Relaxed structures from a DFT study of the asymmetric 48.6° grain boundary (2 -5 0)/(-14 -1 8) (Σ87) in fluorite CoSi2

They can include metastable forms and reference structures, such as a clean host or a free molecule. Learned potentials proposed many of the starting structures, and made any amorphous part.

A form of the boundary (195 Co and 390 Si atoms), relaxed in r2SCAN:
585
Lattice="15.9466 0 0.008 7.9733 14.3125 0.0118 -0.7039 0.3935 32.5227" pbc="T T T"
Co 0 0 0
Co 10.632 0.028 0.12
Si 3.991 4.241 0.231
Si 14.606 4.163 0.194
Si 17.275 4.194 0.162
Si 6.646 4.221 0.288
Si 9.31 4.216 0.296
Si 11.961 4.197 0.288
Co 5.326 8.378 0.518
Co 10.617 8.378 0.499
Co 15.946 8.389 0.481
Si 17.3 12.519 0.698
Si 9.311 12.584 0.743
Si 11.963 12.581 0.694
Si 14.614 12.564 0.661
Si 19.946 12.602 0.849
Co 2.635 2.444 0.873
Si 22.589 12.619 0.858
Co 13.277 2.452 1.027
Co 7.993 2.497 1.06
Si 11.927 6.626 1.213
Si 3.968 6.677 1.243
Si 14.633 6.656 1.198
Si 17.292 6.679 1.225
Si 9.293 6.647 1.29
Si 6.677 6.687 1.27
Co 13.296 10.851 1.444
Co 18.611 10.813 1.461
Si 3.974 0.72 1.585
Si 6.694 0.686 1.576
Co 7.957 10.869 1.556
Si 1.334 0.735 1.707
Si 14.62 0.732 1.753
Si 9.34 0.789 1.845
Si 11.939 0.764 1.865
Co 15.941 4.915 1.887
Co 5.339 4.999 2.037
Co 10.627 4.9 2.059
Si 9.272 9.107 2.222
Si 11.97 9.124 2.152
Si 14.609 9.111 2.201
Si 17.253 9.127 2.218
Si 6.639 9.107 2.311
Si 19.959 9.123 2.266
Co 15.994 13.286 2.371
Si 4.014 3.211 2.517
Co 10.669 13.323 2.481
Si 17.251 3.189 2.597
Co 21.244 13.366 2.626
Si 14.633 3.198 2.714
Si 6.683 3.286 2.745
Si 9.296 3.199 2.842
Si 11.98 3.18 2.806
Co 13.264 7.363 2.89
Co 18.615 7.441 3.032
Co 7.971 7.356 3.07
Si 14.659 11.566 3.108
Co 5.357 1.486 3.226
Si 19.94 11.539 3.219
Si 12.035 11.624 3.182
Si 17.298 11.554 3.177
Si 9.273 11.661 3.23
Si 6.638 11.598 3.305
Co 15.943 1.466 3.496
Si 14.595 5.623 3.602
Si 17.231 5.685 3.602
Co 10.639 1.496 3.718
Si 9.334 5.632 3.806
Si 11.999 5.61 3.752
Si 4.055 5.781 3.754
Si 6.611 5.694 3.86
Co 10.648 9.909 3.868
Si 14.545 14.052 3.883
Co 15.901 9.857 4.007
Co 21.237 9.821 4.059
Si 12.048 14.076 4.107
Co 2.699 4.019 4.201
Si 17.298 13.955 4.167
Si 9.406 14.146 4.172
Si 22.536 14.137 4.335
Si 19.958 14.087 4.396
Co 13.363 3.892 4.527
Si 11.898 8.112 4.507
Co 7.956 3.9 4.637
Si 14.57 8.05 4.622
Si 17.243 8.143 4.678
Si 9.342 8.179 4.679
Si 4 2.281 4.78
Si 6.659 8.102 4.877
Si 19.869 8.118 4.919
Si 1.449 2.271 5.013
Co 18.664 12.256 4.951
Co 13.52 12.361 5.013
Si 6.542 2.089 5.094
Co 7.96 12.486 5.05
Si 9.064 1.897 5.312
Si 14.756 2.216 5.305
Co 15.865 6.313 5.341
Si 12.022 2.204 5.411
Si 12.03 10.57 5.509
Co 10.795 6.375 5.608
Si 17.309 10.549 5.602
Si 9.336 10.712 5.568
Co 5.227 6.361 5.74
Si 14.532 10.425 5.706
Si 6.663 10.617 5.692
Co 15.641 14.322 5.745
Co 2.968 0.706 5.897
Si 19.905 10.471 5.911
Si 3.972 4.511 6.045
Si 17.449 4.774 6.014
Si 6.546 4.519 6.186
Si 12.103 4.535 6.326
Si 14.759 4.556 6.255
Si 9.202 4.849 6.324
Co 13.319 0.615 6.445
Co 13.085 8.498 6.38
Co 8.12 9.041 6.446
Si 17.07 12.807 6.525
Si 12.038 13.137 6.51
Si 9.462 13.336 6.473
Co 18.386 8.908 6.734
Si 20.008 12.917 6.659
Co 4.901 2.511 6.812
Si 17.198 7.086 6.844
Si 22.524 13.014 6.807
Co 16.411 2.988 6.978
Si 9.195 7.177 6.966
Si 14.432 12.964 7.122
Si 14.643 6.947 7.232
Co 10.712 11.475 7.153
Si 6.908 1.195 7.389
Si 2.669 2.68 7.441
Si 15.465 1.04 7.48
Si 9.513 2.782 7.475
Co 19.069 6.083 7.469
Si 12.075 6.766 7.497
Co 21.369 11.233 7.508
Co 11.768 2.661 7.809
Si 14.508 9.415 7.842
Si 11.81 9.661 7.786
Si 5.146 7.013 7.904
Co 1.654 0.752 8.015
Si 6.546 9.233 7.976
Si 16.842 10.401 8.019
Co 5.442 4.769 8.089
Co 13.468 4.977 8.207
Si 9.025 10.51 8.244
Si 4.032 0.711 8.329
Si 11.968 0.464 8.441
Si 18.369 12.729 8.447
Co 16.239 8.138 8.52
Si 13.752 2.35 8.722
Si 15.563 4.166 8.725
Co 18.948 10.559 8.713
Si 10.315 13.03 8.705
Si 7.591 4.396 8.846
Co 8.702 8.396 8.782
Co 12.58 12.767 8.776
Si 5.763 2.645 8.892
Co 14.169 0.122 8.955
Si 19.232 8.267 9.028
Co 8.011 2.146 9.101
Co 17.779 4.128 9.1
Si 17.512 6.31 9.093
Si 9.372 6.252 9.204
Si 10.907 8.264 9.391
Si 6.698 12.218 9.403
Si 14.832 12.373 9.437
Si 20.97 10.321 9.542
Si 13.056 10.603 9.549
Co 11.568 6.138 9.612
Si 10.3 1.968 9.711
Co 5.605 8.155 9.74
Si 8.372 14.221 9.728
Si 16.485 14.339 9.744
Co 15.31 10.166 9.804
Si 2.283 1.959 9.903
Si 11.934 3.895 9.885
Si 3.997 4.034 9.92
Si 5.84 5.875 10.133
Co 8.902 11.958 10.063
Co 18.666 14.049 10.183
Si 13.711 5.897 10.286
Co 14.222 3.677 10.449
Co 4.484 1.751 10.454
Si 15.566 7.956 10.54
Si 17.532 9.907 10.462
Si 7.636 7.754 10.595
Si 9.36 9.774 10.638
Si 19.206 11.817 10.672
Si 11.17 11.852 10.718
Co 8.02 5.513 10.787
Co 17.834 7.664 10.792
Si 12.937 13.841 10.819
Si 20.909 13.769 10.798
Si 14.643 1.419 10.946
Si 6.711 1.461 11.003
Si 8.477 3.32 11.139
Si 16.466 3.425 11.058
Co 11.651 9.641 11.084
Si 18.22 5.378 11.27
Co 21.43 11.585 11.312
Si 10.282 5.361 11.378
Si 4.116 7.422 11.444
Co 15.154 13.554 11.374
Co 0.911 1.195 11.537
Si 12.028 7.379 11.525
Co 10.695 3.13 11.654
Si 5.893 9.341 11.734
Si 13.86 9.39 11.659
Co 4.464 5.18 11.836
Si 15.643 11.327 11.804
Si 7.655 11.277 11.9
Co 14.26 7.121 12.042
Si 9.376 13.285 11.997
Si 17.379 13.31 11.982
Si 11.166 0.93 12.111
Si 3.154 0.958 12.151
Si 12.917 2.93 12.239
Si 4.932 2.961 12.335
Si 14.684 4.87 12.434
Co 8.092 9.056 12.365
Co 17.862 11.1 12.369
Si 6.675 4.879 12.511
Si 16.517 6.889 12.618
Co 11.614 13.059 12.551
Co 13.375 0.705 12.681
Si 8.506 6.799 12.708
Si 18.268 8.855 12.759
Co 7.151 2.662 12.885
Si 10.322 8.855 12.87
Co 16.907 4.645 12.95
Si 12.065 10.843 13.022
Si 20.054 10.831 12.994
Si 13.832 12.813 13.125
Co 10.722 6.619 13.24
Si 21.824 12.819 13.181
Si 7.621 0.45 13.302
Si 15.583 0.454 13.308
Si 1.399 2.429 13.435
Si 9.384 2.425 13.442
Co 4.512 8.604 13.38
Co 14.296 10.589 13.532
Si 3.173 4.414 13.61
Si 11.158 4.371 13.592
Co 8.093 12.556 13.736
Si 4.945 6.377 13.769
Si 12.943 6.372 13.795
Co 9.842 0.214 13.86
Co 3.608 2.196 14.034
Si 6.713 8.332 14.034
Si 14.721 8.357 13.952
Si 16.518 10.345 14.097
Co 13.376 4.133 14.155
Si 8.527 10.341 14.203
Si 10.305 12.31 14.309
Si 18.278 12.312 14.291
Co 7.147 6.108 14.401
Si 20.029 14.27 14.431
Co 16.945 8.115 14.495
Si 12.055 14.285 14.45
Si 5.829 1.93 14.619
Si 13.819 1.925 14.588
Si 15.599 3.906 14.727
Co 10.752 10.092 14.745
Si 7.61 3.892 14.785
Si 17.372 5.878 14.882
Co 20.487 12.057 14.879
Si 9.381 5.869 14.966
Co 14.274 14.028 15.033
Si 11.178 7.858 15.13
Si 19.148 7.858 15.118
Co 16.034 1.692 15.175
Co 9.83 3.652 15.334
Si 12.971 9.841 15.286
Si 20.923 9.833 15.29
Si 14.727 11.812 15.441
Co 3.629 5.634 15.504
Si 6.754 11.801 15.462
Si 8.519 13.789 15.622
Si 16.493 13.781 15.593
Co 13.404 7.612 15.676
Si 2.299 1.436 15.762
Si 10.282 1.437 15.758
Si 4.075 3.418 15.925
Si 12.048 3.397 15.892
Co 7.182 9.581 15.915
Co 16.947 11.568 16.005
Si 5.833 5.377 16.131
Si 13.823 5.378 16.052
Si 15.622 7.371 16.235
Co 10.735 13.542 16.197
Co 12.497 1.181 16.325
Si 7.61 7.352 16.288
Si 17.4 9.347 16.392
Co 6.285 3.155 16.517
Si 9.409 9.346 16.471
Co 16.05 5.142 16.608
Si 11.185 11.327 16.631
Si 19.157 11.306 16.598
Co 9.829 7.112 16.847
Si 12.95 13.287 16.765
Si 20.934 13.287 16.761
Si 6.739 0.942 16.93
Si 14.714 0.935 16.901
Co 19.603 9.089 17.019
Si 8.506 2.912 17.082
Si 16.478 2.923 17.061
Si 2.309 4.891 17.233
Si 10.262 4.883 17.237
Co 13.402 11.072 17.189
Co 7.198 13.032 17.348
Si 4.085 6.865 17.405
Si 12.054 6.866 17.393
Co 8.959 0.696 17.49
Co 2.745 2.667 17.644
Si 5.86 8.845 17.641
Si 13.852 8.855 17.557
Si 15.622 10.831 17.737
Co 12.481 4.631 17.778
Si 7.634 10.818 17.796
Si 9.413 12.798 17.935
Si 17.403 12.793 17.904
Co 6.288 6.609 18.028
Si 11.177 0.439 18.072
Si 3.203 0.454 18.092
Co 16.086 8.616 18.122
Si 4.954 2.411 18.232
Si 12.927 2.413 18.214
Si 14.705 4.383 18.32
Si 6.714 4.379 18.426
Co 9.857 10.591 18.368
Si 16.519 6.391 18.488
Co 19.624 12.527 18.489
Si 8.511 6.366 18.571
Si 10.289 8.351 18.728
Co 13.39 14.509 18.662
Co 15.139 2.168 18.786
Si 18.287 8.347 18.754
Si 20.059 10.309 18.913
Si 12.075 10.352 18.931
Co 8.936 4.135 18.991
Co 18.72 6.12 19.143
Si 13.849 12.298 19.081
Si 21.833 12.295 19.088
Si 7.65 14.27 19.215
Si 15.611 14.274 19.221
Si 1.408 1.904 19.342
Co 12.51 8.104 19.283
Si 9.4 1.911 19.397
Si 3.179 3.892 19.529
Si 11.168 3.881 19.501
Co 6.326 10.079 19.573
Co 16.082 12.061 19.638
Si 12.91 5.869 19.652
Si 4.964 5.869 19.763
Si 14.726 7.925 19.815
Co 9.858 14.019 19.841
Si 6.715 7.835 19.905
Co 11.619 1.664 19.972
Si 16.557 9.845 20.012
Si 8.548 9.853 20.089
Co 5.371 3.623 20.154
Co 15.141 5.667 20.158
Si 18.3 11.763 20.188
Si 10.316 11.793 20.284
Si 12.066 13.794 20.412
Si 20.079 13.766 20.372
Si 5.854 1.414 20.541
Si 13.856 1.438 20.526
Co 8.972 7.603 20.481
Si 15.577 3.447 20.623
Si 7.59 3.397 20.719
Co 18.768 9.544 20.687
Si 17.339 5.383 20.788
Si 9.373 5.334 20.864
Co 12.537 11.594 20.869
Si 11.205 7.345 20.998
Co 22.322 13.529 20.986
Co 8.078 1.17 21.149
Si 19.117 7.301 21.079
Si 12.95 9.363 21.145
Co 1.802 3.139 21.211
Si 5.012 9.346 21.253
Co 11.582 5.083 21.439
Si 14.756 11.404 21.384
Si 6.766 11.299 21.465
Si 16.521 13.263 21.519
Si 8.589 13.305 21.577
Si 10.295 0.882 21.704
Si 2.324 0.954 21.725
Co 5.398 7.059 21.73
Co 15.212 9.21 21.736
Si 12.063 2.872 21.805
Si 4.026 2.907 21.851
Si 13.873 4.95 21.885
Si 15.597 6.97 21.928
Si 7.667 6.768 21.983
Si 5.701 4.816 22.061
Co 9.011 11.047 22.073
Co 18.748 12.973 22.069
Si 9.522 8.827 22.236
Co 4.567 0.675 22.34
Si 17.393 8.849 22.39
Co 14.33 2.766 22.459
Si 19.235 10.69 22.603
Si 11.299 10.829 22.638
Si 20.95 12.764 22.62
Co 7.922 4.558 22.719
Si 6.748 0.385 22.779
Si 14.86 0.502 22.794
Co 17.628 6.569 22.782
Si 12.933 12.756 22.812
Co 11.664 8.586 22.911
Si 10.176 4.121 22.974
Si 2.262 4.403 22.981
Si 8.4 2.351 23.085
Si 16.534 2.506 23.12
Si 12.325 6.459 23.131
Si 13.861 8.472 23.319
Si 5.72 8.414 23.429
Co 5.453 10.596 23.423
Co 15.221 12.577 23.422
Si 4 6.457 23.495
Co 1.09 0.29 23.556
Si 17.47 12.078 23.631
Co 10.653 1.956 23.747
Co 14.531 6.327 23.741
Si 15.641 10.327 23.677
Si 12.918 1.693 23.818
Co 4.284 4.165 23.81
Si 7.67 10.558 23.798
Si 9.48 12.373 23.801
Co 6.993 6.586 24.003
Si 4.864 1.995 24.076
Si 11.264 14.26 24.082
Si 19.2 14.013 24.194
Si 14.208 4.214 24.278
Co 9.765 9.746 24.316
Co 17.79 9.955 24.434
Si 6.39 4.323 24.504
Si 16.687 5.491 24.547
Co 21.578 13.971 24.507
Si 18.086 7.711 24.618
Si 11.423 5.063 24.737
Si 8.725 5.308 24.681
Co 11.464 12.063 24.714
Co 1.864 3.491 25.015
Si 11.157 7.958 25.026
Si 13.719 11.942 25.047
Si 7.768 13.684 25.043
Co 4.164 8.64 25.054
Si 20.563 12.043 25.082
Si 16.324 13.529 25.134
Si 8.589 7.777 25.291
Si 8.801 1.759 25.4
Co 12.52 3.248 25.37
Co 6.821 11.735 25.545
Si 14.037 7.547 25.557
Si 0.708 1.71 25.716
Si 6.034 7.638 25.678
Co 18.332 12.213 25.711
Co 4.846 5.815 25.789
Si 3.224 1.807 25.863
Si 13.771 1.387 26.05
Si 11.194 1.586 26.012
Si 6.162 1.917 25.998
Co 15.112 5.683 26.077
Co 10.148 6.226 26.143
Co 9.914 14.108 26.078
Si 14.03 9.875 26.199
Si 11.129 10.188 26.197
Si 8.473 10.168 26.268
Si 16.687 10.205 26.337
Si 5.784 9.95 26.508
Si 19.261 10.212 26.478
Si 3.328 4.253 26.612
Co 20.264 14.018 26.625
Co 7.591 0.401 26.778
Si 16.569 4.107 26.831
Si 8.7 4.298 26.817
Co 18.005 8.363 26.783
Si 5.924 4.175 26.921
Co 12.438 8.348 26.915
Si 13.896 4.011 26.955
Si 11.203 4.154 27.013
Si 11.21 12.52 27.112
Co 7.367 8.411 27.182
Si 8.477 12.508 27.218
Si 14.168 12.827 27.211
Si 16.69 12.635 27.429
Co 15.273 2.238 27.473
Co 9.712 2.362 27.509
Si 21.784 12.453 27.51
Co 4.568 2.467 27.571
Si 3.363 6.606 27.604
Si 16.574 6.622 27.646
Si 19.232 12.443 27.743
Si 13.89 6.545 27.844
Si 5.989 6.58 27.845
Si 8.662 6.674 27.901
Co 15.277 10.824 27.886
Si 11.334 6.611 28.015
Co 9.869 10.832 27.996
Si 3.275 0.637 28.127
Si 0.697 0.586 28.188
Co 20.533 10.705 28.321
Si 11.184 0.648 28.416
Si 13.827 0.577 28.351
Si 5.934 0.768 28.355
Co 1.995 4.902 28.463
Co 7.331 4.867 28.516
Si 8.688 0.672 28.639
Co 12.584 4.815 28.654
Si 16.621 9.03 28.663
Si 13.899 9.092 28.717
Si 19.177 8.943 28.768
Si 11.234 9.114 28.771
Co 12.594 13.228 28.805
Si 6.002 9.038 28.921
Si 8.638 9.101 28.92
Co 7.289 13.257 29.027
Si 16.594 3.126 29.218
Si 11.198 3.099 29.341
Si 13.959 3.063 29.292
Si 3.292 3.185 29.304
Si 5.934 3.17 29.345
Co 17.876 13.238 29.296
Si 8.573 3.158 29.414
Co 4.618 7.283 29.491
Co 15.261 7.368 29.453
Co 9.969 7.36 29.633
Si 11.252 11.543 29.717
Si 13.937 11.525 29.681
Si 16.549 11.437 29.778
Si 8.6 11.526 29.809
Co 1.989 1.358 29.896
Si 5.981 11.535 29.926
Co 12.563 1.401 30.041
Si 19.219 11.513 30.006
Co 7.238 1.438 30.151
Si 16.594 5.617 30.211
Si 3.273 5.6 30.257
Si 5.979 5.596 30.305
Si 8.623 5.613 30.321
Si 13.961 5.617 30.301
Si 11.263 5.6 30.371
Co 17.894 9.725 30.486
Co 12.605 9.824 30.463
Co 7.292 9.809 30.636
Si 13.893 13.935 30.678
Si 11.294 13.96 30.658
Si 8.613 13.992 30.77
Si 21.898 13.989 30.816
Si 16.539 14.037 30.947
Si 19.259 14.004 30.938
Co 15.275 3.854 30.967
Co 4.621 3.91 31.062
Co 9.936 3.872 31.079
Si 13.939 8.077 31.233
Si 5.941 8.045 31.298
Si 16.555 8.037 31.253
Si 19.265 8.046 31.28
Si 8.599 8.068 31.325
Si 11.305 8.097 31.31
Co 15.239 12.227 31.463
Co 9.956 12.272 31.496
Co 20.598 12.28 31.65
Si 0.644 2.104 31.665
Si 3.287 2.121 31.674
Si 11.269 2.142 31.829
Si 13.921 2.14 31.78
Si 5.932 2.205 31.825
Si 8.618 2.16 31.862
Co 7.286 6.335 32.042
Co 12.616 6.345 32.023
Co 17.906 6.345 32.005
Si 11.272 10.527 32.234
Si 13.922 10.508 32.226
Si 16.586 10.502 32.235
Si 19.241 10.483 32.291
Si 8.627 10.561 32.329
Si 5.957 10.53 32.361
Co 12.601 14.695 32.403
